Relaxed surfaces of SnS (Pnma)

Miller indices refer to the conventional cell with roughly a = 8.3 Å, b = 4.0 Å, c = 6.0 Å. A slab's termination, or an adsorbate's site, needn't be the most stable one. Unless it was free, the lattice is the bulk crystal's, which may come from another functional.

A (100) slab (8 S and 8 Sn atoms), relaxed in r2SCAN:
16
Lattice="3.9271 0 0 0 5.9513 0 0 0 29.5762" pbc="T T F"
Sn 2.945 4.018 7.131
S 2.945 0.668 7.601
S 0.982 3.641 8.834
Sn 0.982 1.002 9.313
Sn 2.945 4.917 11.509
S 2.945 2.304 11.971
S 0.982 5.28 13.238
Sn 0.982 1.943 13.699
Sn 2.945 4.008 15.878
S 2.945 0.671 16.338
S 0.982 3.647 17.605
Sn 0.982 1.035 18.067
Sn 2.945 4.95 20.263
S 2.945 2.311 20.743
S 0.982 5.283 21.975
Sn 0.982 1.934 22.445

A (210) slab (16 S and 16 Sn atoms), relaxed in r2SCAN with the first 16 atoms held:
32
Lattice="5.9513 0 0 0 11.7477 0 0 0 23.6502" pbc="T T F"
S 5.276 4.689 10.06
S 3.651 10.563 10.06
Sn 4.91 2.088 10.362
Sn 1.934 5.031 10.368
Sn 4.017 7.962 10.362
Sn 1.042 10.905 10.368
S 2.3 2.43 10.669
S 0.675 8.304 10.669
S 5.276 2.064 12.981
S 3.651 7.938 12.981
Sn 1.934 2.406 13.288
Sn 4.017 5.337 13.283
Sn 1.042 8.279 13.288
Sn 4.91 11.21 13.283
S 0.675 5.678 13.59
S 2.3 11.552 13.59
S 3.776 1.683 7.448
Sn 4.875 5 7.441
S 5.151 7.557 7.448
Sn 4.052 10.873 7.441
S 2.228 5.29 7.829
S 0.748 11.164 7.829
Sn 1.373 2.007 7.898
Sn 1.602 7.881 7.898
Sn 4.349 2.486 15.752
S 3.723 5.078 15.821
Sn 4.578 8.36 15.752
S 5.204 10.951 15.821
S 0.8 2.811 16.202
Sn 1.076 5.368 16.209
S 2.176 8.685 16.202
Sn 1.9 11.242 16.209
